Relaxed structures from a DFT study of the fcc Cu(111) / 7.5 Cl atoms per nm² / fcc Cu(111) junction

They can include metastable forms and reference structures, such as a clean host or a free molecule. Learned potentials proposed many of the starting structures, and made any amorphous part.

The stack (Cl5Cu122), relaxed in r2SCAN under constraints:
127
Lattice="8.7585 0 0 -4.3793 7.5851 0 0 0 34" pbc="T T F"
Cu 2.92 0 6.5
Cu 7.299 0 6.5
Cu 0.73 1.264 6.5
Cu 5.109 1.264 6.5
Cu -1.46 2.528 6.5
Cu 2.92 2.528 6.5
Cu 0.73 3.793 6.5
Cu 5.109 3.793 6.5
Cu -1.46 5.057 6.5
Cu 2.92 5.057 6.5
Cu -3.649 6.321 6.5
Cu 0.73 6.321 6.5
Cu 1.46 0 8.564
Cu 5.839 0 8.564
Cu -0.73 1.264 8.564
Cu 3.649 1.264 8.564
Cu 1.46 2.528 8.564
Cu 5.839 2.528 8.564
Cu -0.73 3.793 8.564
Cu 3.649 3.793 8.564
Cu -2.92 5.057 8.564
Cu 1.46 5.057 8.564
Cu -0.73 6.321 8.564
Cu 3.649 6.321 8.564
Cu 2.193 1.269 10.614
Cu 6.576 1.269 10.63
Cu 0.006 2.533 10.616
Cu 4.39 2.53 10.625
Cu -2.184 3.791 10.632
Cu 2.198 3.792 10.624
Cu 0.005 5.056 10.629
Cu 4.388 5.058 10.624
Cu -2.185 6.318 10.619
Cu 2.202 6.317 10.618
Cu -4.374 7.582 10.618
Cu 0.01 7.581 10.624
Cu 2.939 0.006 12.668
Cu 0.73 1.265 12.669
Cu 5.117 1.261 12.689
Cu -1.447 2.532 12.7
Cu 2.941 2.519 12.689
Cu 0.751 3.792 12.696
Cu 5.124 3.796 12.698
Cu -1.445 5.056 12.692
Cu 2.937 5.055 12.695
Cu -3.636 6.322 12.689
Cu 0.759 6.316 12.681
Cu 2.917 7.584 12.683
Cu 8.008 1.268 14.713
Cu 1.458 2.529 14.687
Cu -0.721 3.785 14.741
Cu 3.687 3.787 14.725
Cu -2.893 5.056 14.732
Cu -0.692 6.314 14.71
Cu 3.66 6.345 14.708
Cu -2.891 7.563 14.674
Cu 5.802 0.008 14.781
Cu 3.716 1.261 14.785
Cu 5.832 2.518 14.754
Cu 1.452 5.093 14.752
Cl 2.136 1.201 16.622
Cl 2.703 4.434 16.78
Cl 7.872 0.122 16.853
Cu 5.139 1.292 16.896
Cu 0.604 6.402 16.851
Cl -0.451 3.471 17.079
Cl -2.941 5.401 17.067
Cu 2.317 1.245 19.005
Cu 6.633 1.236 18.99
Cu 4.51 2.473 19.026
Cu -2.096 3.726 18.979
Cu 2.338 3.771 19.04
Cu 4.496 5.023 19.046
Cu 0.126 5.072 19.004
Cu -2.037 6.327 19.026
Cu 2.263 6.301 19.001
Cu 0.125 7.573 18.964
Cu 0.138 2.491 19.094
Cu -4.285 7.566 19.054
Cu -1.341 7.557 21.048
Cu 0.853 1.238 21.064
Cu 5.221 1.23 21.08
Cu -1.356 2.497 21.062
Cu 3.033 2.507 21.057
Cu 0.854 3.778 21.074
Cu 5.231 3.768 21.061
Cu -1.348 5.014 21.052
Cu 3.046 5.05 21.055
Cu -3.527 6.305 21.067
Cu 0.839 6.293 21.054
Cu 3.027 7.564 21.064
Cu -0.606 1.239 23.129
Cu 3.766 1.239 23.118
Cu 1.582 2.5 23.133
Cu 5.959 2.505 23.13
Cu -0.607 3.765 23.129
Cu 3.772 3.767 23.121
Cu -2.796 5.034 23.128
Cu 1.587 5.033 23.126
Cu -0.608 6.292 23.12
Cu 3.774 6.298 23.131
Cu -2.795 7.561 23.128
Cu 1.581 7.554 23.124
Cu 2.319 1.238 25.185
Cu 6.698 1.238 25.185
Cu 0.129 2.502 25.185
Cu 4.509 2.502 25.185
Cu -2.06 3.767 25.185
Cu 2.319 3.767 25.185
Cu 0.129 5.031 25.185
Cu 4.509 5.031 25.185
Cu -2.06 6.295 25.185
Cu 2.319 6.295 25.185
Cu -4.25 7.559 25.185
Cu 0.129 7.559 25.185
Cu 0.859 1.238 27.249
Cu 5.239 1.238 27.249
Cu -1.33 2.502 27.249
Cu 3.049 2.502 27.249
Cu 0.859 3.767 27.249
Cu 5.239 3.767 27.249
Cu -1.33 5.031 27.249
Cu 3.049 5.031 27.249
Cu -3.52 6.295 27.249
Cu 0.859 6.295 27.249
Cu -1.33 7.559 27.249
Cu 3.049 7.559 27.249

The stack (Cl5Cu120), relaxed in r2SCAN under constraints:
125
Lattice="8.7585 0 0 -4.3793 7.5851 0 0 0 34" pbc="T T F"
Cu 2.92 0 6.5
Cu 7.299 0 6.5
Cu 0.73 1.264 6.5
Cu 5.109 1.264 6.5
Cu -1.46 2.528 6.5
Cu 2.92 2.528 6.5
Cu 0.73 3.793 6.5
Cu 5.109 3.793 6.5
Cu -1.46 5.057 6.5
Cu 2.92 5.057 6.5
Cu -3.649 6.321 6.5
Cu 0.73 6.321 6.5
Cu 1.46 0 8.564
Cu 5.839 0 8.564
Cu -0.73 1.264 8.564
Cu 3.649 1.264 8.564
Cu 1.46 2.528 8.564
Cu 5.839 2.528 8.564
Cu -0.73 3.793 8.564
Cu 3.649 3.793 8.564
Cu -2.92 5.057 8.564
Cu 1.46 5.057 8.564
Cu -0.73 6.321 8.564
Cu 3.649 6.321 8.564
Cu 0.003 0.002 10.622
Cu 4.385 0 10.621
Cu 2.197 1.267 10.63
Cu 6.576 1.262 10.629
Cu 0.005 2.529 10.622
Cu 4.382 2.527 10.622
Cu -2.182 3.795 10.62
Cu 2.196 3.789 10.62
Cu 0.002 5.057 10.629
Cu 4.385 5.057 10.612
Cu -2.182 6.319 10.621
Cu 2.196 6.325 10.62
Cu 0.735 1.264 12.69
Cu 5.114 1.266 12.69
Cu -1.438 2.54 12.689
Cu 2.944 2.544 12.703
Cu 0.752 3.784 12.689
Cu 5.126 3.791 12.676
Cu -1.46 5.058 12.702
Cu 2.932 5.058 12.675
Cu -3.632 6.324 12.677
Cu 0.753 6.332 12.689
Cu -1.438 7.575 12.689
Cu 2.944 7.571 12.703
Cu 0.021 0.009 14.747
Cu 6.604 1.245 14.679
Cu 2.224 1.286 14.68
Cu 4.4 2.522 14.746
Cu -2.164 3.79 14.746
Cu 2.203 3.789 14.745
Cu -0.004 5.059 14.676
Cu 4.399 5.058 14.677
Cu -2.164 6.326 14.746
Cu 2.203 6.327 14.745
Cu 4.4 0.001 14.768
Cu 0.021 2.53 14.768
Cl 2.423 5.067 16.833
Cl 5.442 3.311 16.851
Cl -3.312 6.832 16.858
Cl 4.453 0.008 17.162
Cl 0.069 2.556 17.162
Cu 1.549 0.008 19.109
Cu 5.954 0.039 19.132
Cu -0.65 1.285 19.135
Cu 3.73 1.295 19.135
Cu 1.575 2.541 19.132
Cu 5.927 2.573 19.107
Cu -0.625 3.838 19.134
Cu 3.75 3.815 19.134
Cu -2.815 5.083 19.14
Cu 1.586 5.083 19.104
Cu -0.625 6.327 19.134
Cu 3.75 6.351 19.135
Cu 2.283 1.282 21.145
Cu 6.662 1.299 21.145
Cu 0.109 5.083 21.144
Cu 0.097 0.033 21.165
Cu 4.478 0.026 21.19
Cu 4.476 2.549 21.164
Cu 0.099 2.555 21.19
Cu -2.084 3.817 21.164
Cu 2.285 3.814 21.161
Cu 4.477 5.083 21.173
Cu -2.084 6.35 21.165
Cu 2.285 6.352 21.161
Cu 1.55 0.027 23.23
Cu 5.935 0.03 23.233
Cu -0.646 1.289 23.234
Cu 3.734 1.293 23.233
Cu 1.556 2.552 23.234
Cu 5.929 2.555 23.23
Cu -0.639 3.826 23.233
Cu 3.739 3.818 23.23
Cu -2.828 5.083 23.231
Cu 1.551 5.084 23.228
Cu -0.639 6.341 23.234
Cu 3.739 6.349 23.23
Cu 3.005 0.027 25.289
Cu 7.385 0.027 25.289
Cu 0.816 1.291 25.289
Cu 5.195 1.291 25.289
Cu -1.374 2.555 25.289
Cu 3.005 2.555 25.289
Cu 0.816 3.82 25.289
Cu 5.195 3.82 25.289
Cu -1.374 5.084 25.289
Cu 3.005 5.084 25.289
Cu -3.564 6.348 25.289
Cu 0.816 6.348 25.289
Cu 0.086 0.027 27.354
Cu 4.465 0.027 27.354
Cu 2.275 1.291 27.354
Cu 6.655 1.291 27.354
Cu 0.086 2.555 27.354
Cu 4.465 2.555 27.354
Cu -2.104 3.82 27.354
Cu 2.275 3.82 27.354
Cu 0.086 5.084 27.354
Cu 4.465 5.084 27.354
Cu -2.104 6.348 27.354
Cu 2.275 6.348 27.354

The stack (Cl5Cu120), relaxed in r2SCAN under constraints:
125
Lattice="8.7585 0 0 -4.3793 7.5851 0 0 0 34" pbc="T T F"
Cu 2.92 0 6.5
Cu 7.299 0 6.5
Cu 0.73 1.264 6.5
Cu 5.109 1.264 6.5
Cu -1.46 2.528 6.5
Cu 2.92 2.528 6.5
Cu 0.73 3.793 6.5
Cu 5.109 3.793 6.5
Cu -1.46 5.057 6.5
Cu 2.92 5.057 6.5
Cu -3.649 6.321 6.5
Cu 0.73 6.321 6.5
Cu 1.46 0 8.564
Cu 5.839 0 8.564
Cu -0.73 1.264 8.564
Cu 3.649 1.264 8.564
Cu 1.46 2.528 8.564
Cu 5.839 2.528 8.564
Cu -0.73 3.793 8.564
Cu 3.649 3.793 8.564
Cu -2.92 5.057 8.564
Cu 1.46 5.057 8.564
Cu -0.73 6.321 8.564
Cu 3.649 6.321 8.564
Cu 4.378 0.002 10.63
Cu 2.195 1.261 10.626
Cu 6.575 1.262 10.619
Cu 0.001 2.525 10.621
Cu 4.38 2.525 10.623
Cu -2.182 3.793 10.616
Cu 2.194 3.799 10.618
Cu 0.003 5.062 10.627
Cu 4.382 5.058 10.616
Cu -2.185 6.317 10.627
Cu 2.189 6.322 10.637
Cu 4.38 7.582 10.624
Cu 7.304 0.002 12.704
Cu 0.738 1.258 12.683
Cu 5.126 1.264 12.682
Cu -1.456 2.532 12.689
Cu 2.92 2.539 12.68
Cu 0.737 3.791 12.662
Cu 5.118 3.791 12.661
Cu -1.445 5.051 12.706
Cu 2.943 5.063 12.692
Cu -3.643 6.317 12.686
Cu 0.727 6.34 12.702
Cu -1.465 7.568 12.698
Cu 3.633 1.245 14.665
Cu -0.736 1.274 14.704
Cu 1.499 2.526 14.716
Cu 5.832 2.522 14.711
Cu -0.712 3.803 14.72
Cu 3.626 3.795 14.721
Cu -2.912 5.043 14.694
Cu 1.481 5.074 14.664
Cu 3.644 6.327 14.747
Cu -2.912 7.575 14.742
Cu 5.833 0.008 14.779
Cu -0.722 6.317 14.782
Cl 0.234 2.755 16.722
Cl 4.9 3.58 16.726
Cl -4.015 6.964 16.899
Cl 6.026 0.472 17.156
Cl -0.923 5.857 17.156
Cu 0.378 0.629 19.116
Cu 4.709 0.666 19.143
Cu 6.934 1.91 19.142
Cu 0.375 3.135 19.089
Cu 4.718 3.194 19.094
Cu -1.839 4.427 19.144
Cu 4.713 5.707 19.107
Cu 2.533 6.933 19.131
Cu -1.82 6.975 19.137
Cu 2.558 1.911 19.19
Cu 2.54 4.417 19.188
Cu 0.38 5.66 19.151
Cu -1.108 3.164 21.148
Cu 5.461 4.441 21.147
Cu 3.284 0.626 21.173
Cu 7.654 0.635 21.164
Cu 1.071 1.895 21.171
Cu 5.462 1.911 21.167
Cu 3.288 3.166 21.195
Cu 1.07 4.42 21.171
Cu -1.107 5.693 21.189
Cu 3.274 5.709 21.166
Cu -3.286 6.956 21.163
Cu 1.08 6.954 21.177
Cu 1.819 0.639 23.23
Cu 6.198 0.639 23.23
Cu -0.378 1.905 23.234
Cu 4.006 1.897 23.239
Cu 1.818 3.165 23.226
Cu 6.196 3.17 23.228
Cu -0.376 4.425 23.235
Cu 4.009 4.436 23.228
Cu -2.566 5.693 23.236
Cu 1.82 5.69 23.235
Cu -0.372 6.957 23.244
Cu 4.01 6.962 23.232
Cu 0.361 0.638 25.292
Cu 4.74 0.638 25.292
Cu 2.551 1.902 25.292
Cu 6.93 1.902 25.292
Cu 0.361 3.166 25.292
Cu 4.74 3.166 25.292
Cu -1.829 4.43 25.292
Cu 2.551 4.43 25.292
Cu 0.361 5.694 25.292
Cu 4.74 5.694 25.292
Cu -1.829 6.959 25.292
Cu 2.551 6.959 25.292
Cu 3.28 0.638 27.357
Cu 7.66 0.638 27.357
Cu 1.091 1.902 27.357
Cu 5.47 1.902 27.357
Cu -1.099 3.166 27.357
Cu 3.28 3.166 27.357
Cu 1.091 4.43 27.357
Cu 5.47 4.43 27.357
Cu -1.099 5.694 27.357
Cu 3.28 5.694 27.357
Cu -3.289 6.959 27.357
Cu 1.091 6.959 27.357

The stack (Cl5Cu120), relaxed in r2SCAN under constraints:
125
Lattice="8.7585 0 0 -4.3793 7.5851 0 0 0 34" pbc="T T F"
Cu 2.92 0 6.5
Cu 7.299 0 6.5
Cu 0.73 1.264 6.5
Cu 5.109 1.264 6.5
Cu -1.46 2.528 6.5
Cu 2.92 2.528 6.5
Cu 0.73 3.793 6.5
Cu 5.109 3.793 6.5
Cu -1.46 5.057 6.5
Cu 2.92 5.057 6.5
Cu -3.649 6.321 6.5
Cu 0.73 6.321 6.5
Cu 1.46 0 8.564
Cu 5.839 0 8.564
Cu -0.73 1.264 8.564
Cu 3.649 1.264 8.564
Cu 1.46 2.528 8.564
Cu 5.839 2.528 8.564
Cu -0.73 3.793 8.564
Cu 3.649 3.793 8.564
Cu -2.92 5.057 8.564
Cu 1.46 5.057 8.564
Cu -0.73 6.321 8.564
Cu 3.649 6.321 8.564
Cu 4.381 0 10.623
Cu 2.196 1.262 10.623
Cu 6.58 1.265 10.624
Cu 0.002 2.528 10.627
Cu 4.383 2.526 10.614
Cu -2.18 3.789 10.62
Cu 2.193 3.798 10.623
Cu 0.002 5.057 10.623
Cu 4.378 5.059 10.621
Cu -2.184 6.322 10.626
Cu 2.195 6.318 10.626
Cu -4.373 7.583 10.622
Cu 2.936 0.004 12.697
Cu 0.742 1.257 12.684
Cu 5.129 1.268 12.679
Cu -1.448 2.524 12.709
Cu 2.935 2.536 12.679
Cu 0.739 3.8 12.69
Cu 5.125 3.795 12.666
Cu -1.454 5.052 12.695
Cu 2.93 5.052 12.712
Cu -3.636 6.311 12.693
Cu 0.739 6.316 12.685
Cu 2.944 7.584 12.689
Cu 4.396 0.012 14.714
Cu 2.219 1.273 14.716
Cu 6.612 1.256 14.74
Cu 0.012 2.518 14.716
Cu 4.388 2.511 14.694
Cu -2.164 3.784 14.727
Cu 2.187 3.811 14.741
Cu 0 5.063 14.748
Cu 4.387 5.057 14.725
Cu -2.161 6.343 14.73
Cu 2.2 6.312 14.721
Cu -4.347 7.574 14.747
Cl 5.042 3.593 16.704
Cl 6.042 0.243 16.904
Cl 1.657 2.776 16.902
Cl -0.71 5.343 17.033
Cl -3.697 7.061 17.008
Cu 0.436 0.635 19.103
Cu 4.816 0.657 19.075
Cu 2.652 1.905 19.077
Cu 7.024 1.903 19.135
Cu 0.45 3.142 19.082
Cu 4.831 3.181 19.058
Cu -1.737 4.413 19.09
Cu 2.63 4.438 19.136
Cu 0.45 5.686 19.108
Cu 4.804 5.695 19.087
Cu -1.74 6.966 19.114
Cu 2.61 6.953 19.085
Cu 3.364 0.644 21.106
Cu 7.743 0.629 21.144
Cu 1.17 1.896 21.134
Cu 5.543 1.909 21.134
Cu -1.011 3.17 21.125
Cu 3.369 3.164 21.136
Cu 1.162 4.428 21.143
Cu 5.554 4.439 21.113
Cu -1.024 5.698 21.15
Cu 3.359 5.703 21.126
Cu -3.202 6.956 21.147
Cu 1.165 6.956 21.136
Cu 0.43 0.638 23.206
Cu 4.807 0.64 23.195
Cu 2.625 1.9 23.195
Cu 7.001 1.904 23.198
Cu 0.429 3.163 23.201
Cu 4.813 3.171 23.198
Cu -1.76 4.428 23.2
Cu 2.621 4.432 23.199
Cu 0.431 5.694 23.205
Cu 4.809 5.692 23.198
Cu -1.755 6.966 23.204
Cu 2.619 6.956 23.203
Cu 1.885 0.638 25.259
Cu 6.265 0.638 25.259
Cu -0.304 1.902 25.259
Cu 4.075 1.902 25.259
Cu 1.885 3.166 25.259
Cu 6.265 3.166 25.259
Cu -0.304 4.43 25.259
Cu 4.075 4.43 25.259
Cu -2.494 5.695 25.259
Cu 1.885 5.695 25.259
Cu -0.304 6.959 25.259
Cu 4.075 6.959 25.259
Cu 3.345 0.638 27.323
Cu 7.724 0.638 27.323
Cu 1.156 1.902 27.323
Cu 5.535 1.902 27.323
Cu -1.034 3.166 27.323
Cu 3.345 3.166 27.323
Cu 1.156 4.43 27.323
Cu 5.535 4.43 27.323
Cu -1.034 5.695 27.323
Cu 3.345 5.695 27.323
Cu -3.224 6.959 27.323
Cu 1.156 6.959 27.323

The stack (Cl5Cu119), relaxed in r2SCAN under constraints:
124
Lattice="8.7585 0 0 -4.3793 7.5851 0 0 0 34" pbc="T T F"
Cu 2.92 0 6.5
Cu 7.299 0 6.5
Cu 0.73 1.264 6.5
Cu 5.109 1.264 6.5
Cu -1.46 2.528 6.5
Cu 2.92 2.528 6.5
Cu 0.73 3.793 6.5
Cu 5.109 3.793 6.5
Cu -1.46 5.057 6.5
Cu 2.92 5.057 6.5
Cu -3.649 6.321 6.5
Cu 0.73 6.321 6.5
Cu 1.46 0 8.564
Cu 5.839 0 8.564
Cu -0.73 1.264 8.564
Cu 3.649 1.264 8.564
Cu 1.46 2.528 8.564
Cu 5.839 2.528 8.564
Cu -0.73 3.793 8.564
Cu 3.649 3.793 8.564
Cu -2.92 5.057 8.564
Cu 1.46 5.057 8.564
Cu -0.73 6.321 8.564
Cu 3.649 6.321 8.564
Cu 0.005 0 10.62
Cu 4.382 0 10.618
Cu 2.196 1.261 10.624
Cu 6.575 1.268 10.625
Cu 0 2.529 10.625
Cu 4.384 2.528 10.632
Cu -2.184 3.791 10.618
Cu 2.195 3.794 10.618
Cu 0.005 5.057 10.632
Cu 4.379 5.057 10.625
Cu -2.184 6.324 10.624
Cu 2.196 6.317 10.625
Cu 2.936 0 12.702
Cu 7.308 0 12.674
Cu 0.738 1.263 12.676
Cu 5.123 1.26 12.687
Cu -1.457 2.536 12.702
Cu 2.921 2.526 12.686
Cu 0.739 3.786 12.687
Cu 5.119 3.799 12.687
Cu 2.922 5.049 12.702
Cu -1.458 5.06 12.685
Cu -3.642 6.322 12.676
Cu 0.744 6.325 12.687
Cu 1.463 0 14.705
Cu 5.872 0 14.739
Cu 3.655 1.239 14.715
Cu -0.725 1.263 14.704
Cu 1.45 2.503 14.739
Cu 5.867 2.542 14.717
Cu -0.748 3.78 14.714
Cu 3.631 3.805 14.714
Cu 1.488 5.043 14.717
Cu -2.929 5.082 14.739
Cu -0.724 6.346 14.715
Cu 3.654 6.322 14.704
Cl 4.386 2.53 16.667
Cl 0.007 5.057 16.667
Cl 6.759 0.002 17.067
Cl 1.022 1.745 17.066
Cl -3.357 5.843 17.066
Cu 4.394 2.529 19.035
Cu 0.015 5.061 19.035
Cu 4.368 0.003 19.129
Cu 2.211 1.269 19.059
Cu 6.578 1.271 19.059
Cu 0.013 2.539 19.055
Cu -2.163 3.773 19.128
Cu 2.216 3.817 19.128
Cu 4.392 5.052 19.055
Cu -2.169 6.322 19.059
Cu 2.199 6.32 19.059
Cu 1.456 0.003 21.067
Cu 5.868 0.003 21.112
Cu -0.701 1.248 21.065
Cu 3.644 1.278 21.09
Cu 1.471 2.521 21.112
Cu 5.858 2.506 21.089
Cu -0.693 3.78 21.088
Cu 3.687 3.811 21.088
Cu -2.908 5.069 21.112
Cu 1.478 5.085 21.089
Cu -0.736 6.312 21.089
Cu 3.678 6.342 21.065
Cu 2.931 0.003 23.153
Cu 7.315 0.003 23.153
Cu 0.741 1.265 23.151
Cu 5.112 1.264 23.155
Cu -1.447 2.528 23.155
Cu 2.936 2.54 23.153
Cu 0.748 3.802 23.154
Cu 5.128 3.789 23.153
Cu -1.444 5.05 23.153
Cu 2.932 5.062 23.155
Cu -3.638 6.325 23.151
Cu 0.733 6.326 23.155
Cu 0.005 0.003 25.211
Cu 4.384 0.003 25.211
Cu 2.194 1.267 25.211
Cu 6.574 1.267 25.211
Cu 0.005 2.531 25.211
Cu 4.384 2.531 25.211
Cu -2.185 3.795 25.211
Cu 2.194 3.795 25.211
Cu 0.005 5.059 25.211
Cu 4.384 5.059 25.211
Cu -2.185 6.324 25.211
Cu 2.194 6.324 25.211
Cu 1.465 0.003 27.275
Cu 5.844 0.003 27.275
Cu -0.725 1.267 27.275
Cu 3.654 1.267 27.275
Cu 1.465 2.531 27.275
Cu 5.844 2.531 27.275
Cu -0.725 3.795 27.275
Cu 3.654 3.795 27.275
Cu -2.915 5.059 27.275
Cu 1.465 5.059 27.275
Cu -0.725 6.324 27.275
Cu 3.654 6.324 27.275

The stack (Cl5Cu121), relaxed in r2SCAN under constraints:
126
Lattice="8.7585 0 0 -4.3793 7.5851 0 0 0 34" pbc="T T F"
Cu 2.92 0 6.5
Cu 7.299 0 6.5
Cu 0.73 1.264 6.5
Cu 5.109 1.264 6.5
Cu -1.46 2.528 6.5
Cu 2.92 2.528 6.5
Cu 0.73 3.793 6.5
Cu 5.109 3.793 6.5
Cu -1.46 5.057 6.5
Cu 2.92 5.057 6.5
Cu -3.649 6.321 6.5
Cu 0.73 6.321 6.5
Cu 1.46 0 8.564
Cu 5.839 0 8.564
Cu -0.73 1.264 8.564
Cu 3.649 1.264 8.564
Cu 1.46 2.528 8.564
Cu 5.839 2.528 8.564
Cu -0.73 3.793 8.564
Cu 3.649 3.793 8.564
Cu -2.92 5.057 8.564
Cu 1.46 5.057 8.564
Cu -0.73 6.321 8.564
Cu 3.649 6.321 8.564
Cu 0.001 0.001 10.619
Cu 4.386 0.003 10.621
Cu 2.195 1.264 10.622
Cu 6.57 1.265 10.62
Cu 0.005 2.529 10.626
Cu 4.386 2.527 10.616
Cu -2.188 3.791 10.635
Cu 2.194 3.797 10.625
Cu 0.008 5.052 10.627
Cu 4.381 5.057 10.626
Cu -2.19 6.321 10.618
Cu 2.191 6.321 10.617
Cu 7.297 0.001 12.676
Cu 0.744 1.25 12.686
Cu 5.118 1.27 12.695
Cu -1.454 2.527 12.696
Cu 2.926 2.538 12.674
Cu 0.734 3.783 12.706
Cu 5.109 3.793 12.693
Cu -1.45 5.056 12.668
Cu 2.923 5.072 12.691
Cu -3.638 6.324 12.693
Cu 0.73 6.315 12.684
Cu -1.449 7.574 12.685
Cu -0.744 1.3 14.699
Cu 3.672 1.277 14.674
Cu 1.432 2.543 14.718
Cu 3.662 3.822 14.718
Cu -2.887 5.046 14.735
Cu 1.455 5.033 14.727
Cu 3.67 6.323 14.712
Cu 1.443 7.569 14.7
Cu 5.839 2.544 14.753
Cu -0.74 3.802 14.77
Cu -0.747 6.262 14.759
Cu -2.892 7.536 14.752
Cl 2.344 1.287 16.63
Cl 8.17 0.095 16.71
Cu -1.587 5.017 16.859
Cl 0.619 6.72 16.869
Cl 3.042 4.464 16.96
Cl 5.652 2.344 17.124
Cu 2.042 1.185 19.001
Cu 2.014 3.721 19.017
Cu 6.45 3.771 18.951
Cu -0.182 4.959 19.003
Cu 4.241 5.001 18.999
Cu -2.342 6.223 18.982
Cu -0.166 7.489 19.035
Cu 4.236 7.524 19.012
Cu 6.45 1.196 19.066
Cu 4.22 2.446 19.059
Cu -0.136 2.484 19.058
Cu 2.017 6.253 19.051
Cu 4.953 6.25 21.037
Cu -1.618 7.511 21.043
Cu 0.578 1.191 21.052
Cu 4.95 1.181 21.073
Cu 2.772 2.457 21.052
Cu 7.138 2.467 21.075
Cu 0.592 3.732 21.061
Cu 4.963 3.725 21.054
Cu -1.618 4.98 21.062
Cu 2.776 4.99 21.058
Cu 0.575 6.241 21.076
Cu 2.765 7.517 21.061
Cu 3.495 1.192 23.127
Cu 7.882 1.191 23.126
Cu 1.31 2.454 23.116
Cu 5.683 2.455 23.129
Cu -0.873 3.72 23.121
Cu 3.499 3.721 23.122
Cu 1.315 4.985 23.129
Cu 5.687 4.988 23.119
Cu -0.884 6.25 23.116
Cu 3.502 6.25 23.122
Cu -3.069 7.51 23.112
Cu 1.312 7.514 23.133
Cu 2.044 1.192 25.181
Cu 6.423 1.192 25.181
Cu -0.146 2.456 25.181
Cu 4.233 2.456 25.181
Cu 2.044 3.721 25.181
Cu 6.423 3.721 25.181
Cu -0.146 4.985 25.181
Cu 4.233 4.985 25.181
Cu -2.335 6.249 25.181
Cu 2.044 6.249 25.181
Cu -0.146 7.513 25.181
Cu 4.233 7.513 25.181
Cu 0.584 1.192 27.246
Cu 4.963 1.192 27.246
Cu 2.774 2.456 27.246
Cu 7.153 2.456 27.246
Cu 0.584 3.721 27.246
Cu 4.963 3.721 27.246
Cu -1.606 4.985 27.246
Cu 2.774 4.985 27.246
Cu 0.584 6.249 27.246
Cu 4.963 6.249 27.246
Cu -1.606 7.513 27.246
Cu 2.774 7.513 27.246

One of the parted halves (Cl3Cu60), relaxed in r2SCAN with the first 24 atoms held:
63
Lattice="8.7585 0 0 -4.3793 7.5851 0 0 0 34" pbc="T T F"
Cu 2.92 0 6.5
Cu 7.299 0 6.5
Cu 0.73 1.264 6.5
Cu 5.109 1.264 6.5
Cu -1.46 2.528 6.5
Cu 2.92 2.528 6.5
Cu 0.73 3.793 6.5
Cu 5.109 3.793 6.5
Cu -1.46 5.057 6.5
Cu 2.92 5.057 6.5
Cu -3.649 6.321 6.5
Cu 0.73 6.321 6.5
Cu 1.46 0 8.564
Cu 5.839 0 8.564
Cu -0.73 1.264 8.564
Cu 3.649 1.264 8.564
Cu 1.46 2.528 8.564
Cu 5.839 2.528 8.564
Cu -0.73 3.793 8.564
Cu 3.649 3.793 8.564
Cu -2.92 5.057 8.564
Cu 1.46 5.057 8.564
Cu -0.73 6.321 8.564
Cu 3.649 6.321 8.564
Cu 4.383 0.011 10.631
Cu 2.196 1.26 10.619
Cu 6.57 1.269 10.615
Cu 0.004 2.527 10.619
Cu 4.38 2.53 10.618
Cu -2.174 3.797 10.631
Cu 2.19 3.786 10.634
Cu 0.009 5.054 10.618
Cu 4.392 5.059 10.616
Cu -2.179 6.32 10.613
Cu 2.194 6.329 10.617
Cu 4.38 7.58 10.638
Cu 2.933 5.064 12.632
Cu 2.922 0.002 12.697
Cu 7.291 0.018 12.699
Cu 0.739 1.264 12.672
Cu 5.12 1.279 12.707
Cu -1.446 2.524 12.696
Cu 2.924 2.508 12.702
Cu 0.723 3.779 12.703
Cu 5.131 3.793 12.663
Cu -1.439 5.066 12.708
Cu -3.616 6.315 12.701
Cu 0.733 6.331 12.663
Cu 8.022 1.248 14.731
Cu 3.654 1.313 14.749
Cu 5.836 2.533 14.729
Cu -0.68 3.815 14.749
Cu 3.635 3.815 14.663
Cu 1.493 5.05 14.664
Cu -0.716 6.316 14.73
Cu 3.636 6.29 14.671
Cu -2.923 7.569 14.732
Cu 1.482 2.557 14.762
Cu 5.805 5.085 14.755
Cu 1.51 7.567 14.752
Cl 4.393 0.013 16.576
Cl 0.723 1.24 16.587
Cl -2.173 3.808 16.577

One of the parted halves (Cl2Cu60), relaxed in r2SCAN with the first 24 atoms held:
62
Lattice="8.7585 0 0 -4.3793 7.5851 0 0 0 34" pbc="T T F"
Cu 2.189 1.234 25.277
Cu 6.569 1.234 25.277
Cu 0 2.498 25.277
Cu 4.379 2.498 25.277
Cu 2.189 3.762 25.277
Cu 6.569 3.762 25.277
Cu 0 5.026 25.277
Cu 4.379 5.026 25.277
Cu -2.19 6.291 25.277
Cu 2.189 6.291 25.277
Cu 0 7.555 25.277
Cu 4.379 7.555 25.277
Cu 0.73 1.234 27.342
Cu 5.109 1.234 27.342
Cu 2.919 2.498 27.342
Cu 7.299 2.498 27.342
Cu 0.73 3.762 27.342
Cu 5.109 3.762 27.342
Cu -1.46 5.026 27.342
Cu 2.919 5.026 27.342
Cu 0.73 6.291 27.342
Cu 5.109 6.291 27.342
Cu -1.46 7.555 27.342
Cu 2.919 7.555 27.342
Cl 1.464 5.026 17.251
Cl 5.844 5.025 17.251
Cu 2.182 1.233 19.14
Cu 6.562 1.233 19.14
Cu 2.207 3.706 19.069
Cu 6.587 3.705 19.069
Cu -0.006 5.026 19.104
Cu 4.374 5.026 19.104
Cu -2.172 6.346 19.069
Cu 2.208 6.346 19.069
Cu 4.376 0.003 19.159
Cu 8.755 0.003 19.159
Cu -0.004 2.464 19.159
Cu 4.376 2.464 19.159
Cu -1.455 5.026 21.117
Cu 2.924 5.026 21.117
Cu 0.725 1.234 21.19
Cu 5.104 1.233 21.19
Cu 2.901 2.521 21.154
Cu 7.28 2.521 21.154
Cu 0.725 3.771 21.16
Cu 5.104 3.771 21.161
Cu 0.725 6.281 21.16
Cu 5.104 6.281 21.16
Cu -1.479 7.531 21.154
Cu 2.901 7.531 21.154
Cu 3.636 1.234 23.204
Cu 8.015 1.234 23.204
Cu 1.454 2.501 23.225
Cu 5.833 2.501 23.225
Cu -0.733 3.767 23.224
Cu 3.646 3.767 23.224
Cu 1.466 5.026 23.211
Cu 5.845 5.026 23.211
Cu -0.733 6.285 23.224
Cu 3.647 6.285 23.223
Cu -2.926 7.552 23.225
Cu 1.454 7.552 23.225
